Relaxed point defects in AuO2Mg2Cl (R-3m)

Each is one defect in a periodic cell, named by the atoms that it adds and removes. Nearby atoms may have rearranged, and its site needn't be the most stable one. Unless it was free, the lattice is the bulk crystal's, which may come from another functional.

Mg in place of one Cl atom (Au9Cl8Mg19O18, charge -2, atomic moments summing to 0.7 μB), relaxed in r2SCAN:
54
Lattice="-4.969 -8.6065 0 4.969 -8.6065 0 1.6563 -4.7814 9.1559" pbc="T T T"
Au -0.117 -5.787 0
Au -3.281 -5.746 0.045
Au 3.196 -11.484 0.145
Au 0.058 -11.028 0.098
Au -1.59 -8.563 0.125
Au 1.616 -8.552 0.1
Mg -0.214 -13.257 1.58
O -3.509 -11.431 2.032
O -0.058 -17.212 2.116
O 1.515 -14.306 2.089
O -0.181 -5.776 2.069
Mg 1.476 -4.775 2.109
O 3.113 -11.468 2.203
O 1.551 -8.572 2.191
O -1.732 -8.537 2.161
Mg -1.777 -10.511 2.365
Mg 3.286 -7.567 2.419
O -1.791 -14.158 2.53
Mg 1.293 -10.62 2.519
Mg 1.527 -16.228 2.636
Mg 3.169 -13.386 2.734
Mg 4.796 -10.462 2.716
Mg -0.087 -7.629 2.792
O -0.394 -11.777 2.907
Mg -1.095 -13.151 4.068
Cl 3.282 -15.273 4.539
Cl -3.179 -9.714 4.473
Cl 0.039 -3.861 4.526
Cl -0.022 -15.275 4.669
Cl 0.035 -9.469 4.732
Cl 3.309 -9.515 4.651
Cl 1.682 -12.458 4.804
Cl 1.572 -6.59 4.948
O -1.748 -12.6 5.723
Mg -3.136 -11.41 6.42
Mg 3.326 -11.473 6.52
Mg 0.032 -17.228 6.609
Mg 1.755 -14.385 6.561
Mg -0.122 -11.595 6.586
Mg -1.636 -8.573 6.575
Mg 1.641 -8.615 6.574
Mg -1.589 -14.253 6.818
Mg 0.078 -5.773 6.847
O 1.681 -16.287 6.889
O 5.046 -10.554 6.869
O 1.624 -10.553 7.12
O 3.335 -7.67 7.131
O 3.383 -13.389 7.168
O -1.592 -10.404 7.192
O -0.013 -7.687 7.247
O 0.198 -13.458 7.275
Au 1.673 -4.926 8.794
Au 5.178 -11.157 9.001
Au 3.201 -7.614 9.149

Au in place of one O atom (Au10Cl9Mg18O17, charge +1), loosely relaxed in r2SCAN:
54
Lattice="-4.969 -8.6065 0 4.969 -8.6065 0 1.6563 -4.7814 9.1559" pbc="T T T"
Au -1.646 -14.186 0.008
Au -3.154 -11.544 0.008
Au 0.012 -11.475 0.038
Au 0.002 -5.73 0.106
Au -0.006 -17.215 0.268
Mg -2.98 -7.462 1.903
Mg 2.994 -7.46 1.886
Mg 0.008 -2.292 1.88
O 1.669 -14.19 2.046
O 3.194 -11.561 2.032
O -1.506 -8.67 2.049
O 1.517 -8.66 2.035
O -1.677 -14.188 2.068
O -3.18 -11.572 2.068
O 0.002 -11.476 2.101
O 0.007 -5.728 2.16
Mg 0.002 -13.361 2.698
Mg -1.626 -10.53 2.701
Mg 1.64 -10.526 2.679
Mg 3.313 -13.383 2.792
Mg 0.007 -7.643 2.802
Mg 1.656 -4.783 2.835
Au -0.004 -17.22 2.97
Cl 3.278 -15.321 4.552
Cl 1.643 -12.426 4.635
Cl 4.968 -12.439 4.638
Cl -0.002 -9.576 4.629
Cl 1.65 -6.69 4.645
Cl -0.013 -15.236 4.693
Cl -1.666 -12.44 4.689
Cl -3.268 -9.612 4.697
Cl 3.236 -9.609 4.713
Mg 0.019 -17.204 6.543
Mg 1.656 -14.366 6.494
Mg -1.675 -8.595 6.489
Mg -1.67 -14.336 6.644
Mg -3.316 -11.489 6.642
Mg 3.303 -11.465 6.618
Mg 1.661 -8.613 6.627
Mg 0.025 -5.72 6.585
Mg 0.002 -11.472 6.659
O 1.666 -16.254 7.136
O 0.022 -13.404 7.127
O 3.303 -13.405 7.094
O -1.662 -10.493 7.123
O 4.97 -10.504 7.14
O 3.333 -7.655 7.14
O -0.023 -7.647 7.091
O 1.65 -10.519 7.204
O 1.656 -4.78 7.286
Au 3.285 -18.961 9.147
Au 4.822 -16.305 9.124
Au 3.191 -13.478 9.126
Au 0.142 -13.491 9.151

Au in place of one O atom (Au10Cl9Mg18O17, charge -1), loosely relaxed in r2SCAN:
54
Lattice="-4.969 -8.6065 0 4.969 -8.6065 0 1.6563 -4.7814 9.1559" pbc="T T T"
Au -1.649 -14.36 0.025
Au 1.641 -2.856 0.015
Au 1.566 -8.551 0.091
Au -0.022 -5.746 0.075
Au -1.647 -2.972 0.103
Au 4.266 -8.984 1.227
O 0.001 -11.472 2.046
Mg -3.371 -7.702 2.049
O -1.72 -14.333 2.08
O 1.591 -14.32 2.08
O 3.222 -11.671 2.148
O -3.345 -11.524 2.07
O -1.635 -8.669 2.091
O 1.455 -8.58 2.141
O -0.071 -5.774 2.125
Mg 1.667 -10.51 2.534
Mg -0.055 -13.381 2.607
Mg -1.681 -10.567 2.604
Mg 1.592 -4.81 2.631
Mg 3.235 -13.509 2.77
Mg 4.902 -10.783 2.837
Mg -0.124 -7.648 2.784
Mg 3.051 -7.559 2.853
Cl 1.58 -18.197 4.533
Cl -0.072 -15.352 4.543
Cl -1.592 -12.385 4.457
Cl 3.268 -15.327 4.625
Cl 4.923 -12.465 4.555
Cl 1.664 -12.438 4.641
Cl 1.597 -6.723 4.556
Cl 0.004 -9.554 4.657
Cl 3.26 -9.603 4.712
Mg -1.549 -14.35 6.475
Mg 1.796 -14.337 6.488
Mg -3.26 -11.414 6.485
Mg -1.581 -8.505 6.508
Mg 0.038 -17.202 6.59
Mg 3.338 -11.45 6.601
Mg 1.688 -8.603 6.6
Mg 0.015 -11.469 6.664
O 1.753 -4.749 6.676
O 0.168 -13.421 7.026
O -1.613 -10.38 7.032
O 1.7 -16.234 7.072
O 5.008 -10.51 7.115
O 3.346 -7.641 7.108
Mg 5.135 -14.256 7.173
O 3.381 -13.349 7.185
O 1.678 -10.511 7.174
O 0.066 -7.621 7.197
Au -2.301 -12.872 8.735
Au 3.328 -18.85 9.137
Au 1.667 -16.253 9.14
Au 0.311 -13.48 9.141

Au in place of one O atom (Au10Cl9Mg18O17, charge -3), loosely relaxed in r2SCAN:
54
Lattice="-4.969 -8.6065 0 4.969 -8.6065 0 1.6563 -4.7814 9.1559" pbc="T T T"
Au -1.631 -14.248 0.038
Au 1.771 -14.139 0.028
Au -1.538 -8.649 0.027
Au -3.132 -11.547 0.072
Au -0.013 -5.759 0.127
Au 4.476 -8.387 0.166
Mg -0.195 -2.197 1.727
Mg -3.368 -7.6 1.755
O -0.061 -11.474 2.039
O 1.441 -8.582 2.002
O -1.698 -14.169 2.091
O 1.62 -14.247 2.084
O -3.308 -11.511 2.105
O -1.679 -8.622 2.064
Mg 3.048 -7.499 2.224
O -0.035 -5.737 2.165
Mg 1.69 -10.539 2.276
O 3.258 -11.591 2.519
Mg -0.024 -13.332 2.698
Mg -1.688 -10.513 2.716
Mg 3.284 -13.434 2.828
Mg -0.091 -7.649 2.795
Mg 1.596 -4.754 2.826
Au 0.003 -17.402 3.281
Cl 1.767 -6.758 4.347
Cl 0.017 -9.656 4.43
Cl 3.238 -15.334 4.52
Cl -1.58 -12.428 4.523
Cl 0.035 -3.919 4.708
Cl 1.601 -12.462 4.75
Cl -0.012 -15.175 4.859
Cl -3.119 -9.743 4.915
Cl 3.151 -9.614 4.995
Mg 0.081 -17.255 6.534
Mg 1.713 -14.354 6.501
Mg -1.551 -8.604 6.512
Mg 0.085 -11.49 6.552
Mg 3.37 -11.473 6.561
Mg 0.119 -5.746 6.584
Mg -1.54 -14.382 6.677
O 0.131 -7.698 6.67
Mg -3.222 -11.543 6.809
Mg 1.759 -8.639 6.815
O 1.813 -4.852 6.882
O 3.338 -13.377 7.038
O 1.723 -16.266 7.078
O 0.093 -13.373 7.162
O 1.687 -10.576 7.244
O -1.513 -10.512 7.152
O 5.029 -10.532 7.151
O 3.448 -7.674 7.201
Au 4.556 -15.76 9.006
Au 1.66 -16.281 9.134
Au 3.17 -13.308 9.092

Au in place of one O atom (Au10Cl9Mg18O17, charge -2, atomic moments summing to 0.6 μB), loosely relaxed in r2SCAN:
54
Lattice="-4.969 -8.6065 0 4.969 -8.6065 0 1.6563 -4.7814 9.1559" pbc="T T T"
Au 0.002 -11.533 0.028
Au 3.309 -11.503 0.046
Au 3.264 -5.738 0.034
Au 1.793 -8.574 0.146
Au -0.019 -5.772 0.1
Au -0.852 -8.76 0.152
Au 4.424 -8.733 0.983
O 1.598 -14.246 2.043
O -3.398 -11.444 1.993
O -1.751 -14.279 2.074
O -0.028 -11.471 2.081
O 3.25 -11.529 2.088
Mg 1.614 -16.221 2.193
O 1.552 -8.607 2.218
O -0.071 -5.732 2.165
Mg -1.719 -10.498 2.511
O -1.773 -8.588 2.558
Mg 1.584 -4.715 2.618
Mg -0.068 -13.364 2.696
Mg 3.237 -13.395 2.731
Mg 4.896 -10.621 2.717
Mg 1.618 -10.543 2.671
Mg -0.123 -7.655 2.746
Mg 3.111 -7.529 2.788
Cl -0.004 -15.446 4.271
Cl -1.733 -12.35 4.36
Cl 1.687 -12.376 4.483
Cl 4.918 -12.41 4.533
Cl 3.289 -9.589 4.621
Cl 1.621 -6.692 4.567
Cl 1.537 -18.229 4.749
Cl 3.3 -15.186 4.83
Cl 0.045 -9.559 4.76
Mg -1.68 -14.404 6.32
Mg -1.652 -8.571 6.447
O -0.025 -13.482 6.546
Mg 0.019 -17.264 6.583
Mg -3.303 -11.48 6.595
Mg 3.303 -11.496 6.564
Mg 1.618 -8.689 6.61
Mg 0.049 -5.738 6.724
Mg -0.039 -11.59 6.847
Mg 1.661 -14.325 6.858
O 1.698 -4.784 6.868
O 3.3 -7.705 7.01
O 1.654 -16.298 7.121
O 4.941 -10.562 7.142
O -1.663 -10.444 7.081
O 3.402 -13.348 7.217
O 1.661 -10.586 7.183
O 0.01 -7.668 7.156
Au -1.671 -13.136 8.786
Au 3.256 -18.922 9.138
Au 3.249 -7.619 9.082

Au in place of one Cl atom (Au10Cl8Mg18O18, charge -4), loosely relaxed in r2SCAN:
54
Lattice="-4.969 -8.6065 0 4.969 -8.6065 0 1.6563 -4.7814 9.1559" pbc="T T T"
Au 0.572 -11.444 0.004
Au 1.623 -8.655 0.004
Au -1.613 -8.614 0.049
Au 4.894 -8.583 0.046
Au -3.275 -5.76 0.06
Au -1.513 -2.863 0.059
Mg -0.092 -13.226 1.939
O -3.439 -11.417 1.962
O -0.117 -5.77 2.045
O -0.086 -17.144 2.1
O 1.618 -14.312 2.117
O 3.31 -11.474 2.134
O 1.58 -8.589 2.122
O -1.714 -8.518 2.087
Mg 1.596 -4.777 2.227
Mg 1.502 -10.585 2.375
Mg -1.803 -10.448 2.516
Mg 3.229 -7.47 2.479
O -1.651 -14.126 2.608
Mg 1.569 -16.203 2.711
Mg 3.268 -13.371 2.722
O -0.22 -11.453 2.688
Mg 4.899 -10.455 2.705
Mg -0.048 -7.639 2.707
Cl -3.28 -9.62 4.335
Cl 0.09 -3.933 4.423
Cl 3.235 -9.589 4.511
Cl -1.626 -6.674 4.5
Cl 0.032 -15.418 4.641
Au -1.482 -12.582 4.599
Cl 1.794 -12.481 4.735
Cl 1.595 -6.772 4.678
Cl -0.07 -9.44 4.782
Mg 1.699 -14.42 6.513
Mg -1.618 -14.322 6.547
Mg -3.163 -11.565 6.454
Mg -0.011 -11.558 6.497
Mg 1.691 -8.645 6.457
Mg 0.062 -5.773 6.524
Mg 0.078 -17.272 6.571
Mg 3.4 -11.494 6.618
O 5.117 -10.582 6.693
Mg -1.566 -8.637 6.731
O 1.728 -16.326 6.79
O 3.348 -7.681 7.041
O 3.375 -13.463 7.062
O 1.649 -10.557 7.053
O 0.111 -7.645 7.148
O 0.094 -13.466 7.178
O -1.592 -10.549 7.186
O 1.657 -4.84 7.167
Au 4.465 -10.766 9.147
Au 1.541 -10.563 9.12
Au 3.284 -7.638 9.078

Au in place of one Mg atom (Au10Cl9Mg17O18, charge +1), loosely relaxed in r2SCAN:
54
Lattice="-4.969 -8.6065 0 4.969 -8.6065 0 1.6563 -4.7814 9.1559" pbc="T T T"
Au -3.265 -11.469 0.029
Au 3.261 -5.806 0.011
Au 0.002 -0.058 0.011
O -1.689 -14.302 2.048
O 1.688 -14.296 2.024
O 0.032 -11.474 2.039
O 3.306 -11.468 2.04
O -1.675 -8.605 2.043
O 1.649 -8.594 2.04
O 0.012 -5.734 2.05
O 0.008 -17.212 2.07
O -3.303 -11.438 2.075
Mg 1.66 -16.203 2.508
Mg 0.001 -13.385 2.518
Mg -1.606 -10.521 2.519
Mg 3.305 -7.619 2.539
Mg 3.336 -13.373 2.61
Mg 1.661 -10.505 2.574
Mg 4.952 -10.524 2.555
Mg -0.012 -7.646 2.581
Mg 1.643 -4.754 2.629
Cl -0.009 -15.12 4.408
Cl 3.239 -9.56 4.525
Cl -0.058 -9.546 4.535
Cl -0.013 -3.819 4.53
Cl 3.293 -15.302 4.552
Cl -1.702 -12.364 4.582
Cl 1.657 -12.385 4.594
Cl 1.67 -6.7 4.621
Cl 1.615 -18.148 4.774
Au 0.009 -17.219 6.273
Mg -1.637 -14.345 6.48
Mg 1.642 -14.303 6.454
Mg 3.244 -11.562 6.543
Mg -0.01 -11.486 6.535
Mg 1.661 -8.639 6.545
Mg 0.002 -5.76 6.55
Mg -3.279 -11.552 6.639
Mg -1.615 -8.619 6.575
O 1.751 -16.154 7.14
O 3.3 -13.455 7.088
O -0.008 -13.4 7.074
O -1.645 -10.528 7.099
O 1.642 -10.533 7.094
O 0.036 -7.669 7.096
O 3.356 -7.667 7.143
O 1.68 -4.864 7.118
O 4.922 -10.823 7.17
Au -0.025 -13.4 9.131
Au 3.282 -13.407 9.138
Au -1.632 -10.491 9.139
Au 0.013 -7.656 9.145
Au 1.734 -16.186 9.154
Au 1.65 -10.515 9.152

Au in place of one Mg atom (Au10Cl9Mg17O18, charge -1), loosely relaxed in r2SCAN:
54
Lattice="-4.969 -8.6065 0 4.969 -8.6065 0 1.6563 -4.7814 9.1559" pbc="T T T"
Au 3.319 -5.941 0.026
Au 1.463 -2.752 0.02
Au 0.188 -11.371 0.056
O 0.008 -17.21 2.047
O 1.669 -14.344 2.019
O 3.323 -11.477 2.029
O -1.649 -8.598 2.019
O 1.659 -8.597 2.026
O 0.007 -5.736 1.988
O -1.651 -14.355 2.069
O -3.324 -11.469 2.065
O 0.012 -11.473 2.106
Mg 3.33 -13.391 2.544
Mg 0.007 -7.638 2.549
Mg 1.656 -4.784 2.533
Mg 1.662 -16.256 2.609
Mg 0.009 -13.409 2.58
Mg -1.669 -10.507 2.57
Mg 1.687 -10.502 2.585
Mg 4.965 -10.509 2.632
Mg 3.321 -7.661 2.628
Cl 0.009 -15.259 4.528
Cl -3.266 -9.575 4.522
Cl 3.283 -9.58 4.506
Cl -1.646 -6.689 4.475
Cl 1.637 -6.688 4.499
Cl -0.002 -3.844 4.494
Cl -1.656 -12.432 4.566
Cl 1.661 -12.434 4.556
Cl 0.003 -9.56 4.558
Mg -1.658 -14.314 6.469
Mg 1.639 -14.316 6.468
Mg -3.287 -11.494 6.468
Mg -0.012 -11.481 6.534
Mg 3.269 -11.501 6.454
Mg -1.644 -8.634 6.474
Mg 1.617 -8.631 6.461
Mg -0.002 -5.743 6.654
O 3.287 -13.389 7.042
O 1.64 -10.531 7.033
O -0.012 -7.679 7.05
O -0.007 -13.381 7.056
O 4.955 -10.901 7.146
O -1.656 -10.53 7.057
O 2.99 -7.477 7.146
O 1.672 -4.775 7.061
O 1.97 -16.071 7.172
Au 0.011 -17.226 7.275
Au -3.295 -13.372 9.133
Au 0.003 -13.384 9.116
Au 3.291 -13.371 9.11
Au -1.657 -10.522 9.117
Au 1.658 -10.52 9.089
Au 0.001 -7.663 9.117

Au in place of one Mg atom (Au10Cl9Mg17O18, charge -2, atomic moments summing to 0.7 μB), loosely relaxed in r2SCAN:
54
Lattice="-4.969 -8.6065 0 4.969 -8.6065 0 1.6563 -4.7814 9.1559" pbc="T T T"
Au 3.342 -6.074 0.023
Au 1.34 -2.692 0.028
Au 0.281 -11.342 0.058
O 1.667 -14.348 2.014
O 3.32 -11.483 2.034
O -1.65 -8.602 2.011
O 1.656 -8.597 2.029
O 0.001 -5.74 1.955
O 0.01 -17.208 2.065
O -1.65 -14.373 2.089
O -3.342 -11.464 2.094
O 0.02 -11.471 2.133
Mg 3.333 -13.397 2.545
Mg -1.674 -10.517 2.534
Mg 0.005 -7.634 2.543
Mg 1.653 -4.789 2.489
Mg 1.664 -16.258 2.624
Mg 0.003 -13.411 2.551
Mg 1.689 -10.501 2.569
Mg 4.956 -10.511 2.647
Mg 3.316 -7.666 2.639
Cl -1.644 -6.688 4.422
Cl 0.011 -15.265 4.546
Cl -3.272 -9.564 4.537
Cl 0.001 -9.557 4.55
Cl 3.292 -9.574 4.511
Cl 1.618 -6.683 4.455
Cl -0.014 -3.859 4.46
Cl -1.657 -12.43 4.566
Cl 1.661 -12.438 4.553
Mg 1.616 -8.633 6.446
Mg -1.643 -14.295 6.467
Mg 1.64 -14.313 6.477
Mg -3.268 -11.482 6.467
Mg -0.002 -11.477 6.482
Mg 3.281 -11.494 6.452
Mg -1.639 -8.642 6.469
Mg 0.011 -5.736 6.685
O 0.003 -13.356 7.047
O 3.288 -13.38 7.025
O -1.627 -10.535 7.046
O 1.637 -10.535 7.004
O -0.01 -7.685 7.026
O 4.972 -10.995 7.123
O 2.877 -7.402 7.117
O 1.69 -4.757 7.052
O 2.076 -16.019 7.155
Au -0.042 -17.185 7.68
Au -3.291 -13.374 9.134
Au -0.001 -13.388 9.107
Au 3.294 -13.379 9.1
Au -1.654 -10.534 9.108
Au 1.651 -10.535 9.058
Au -0.006 -7.68 9.104
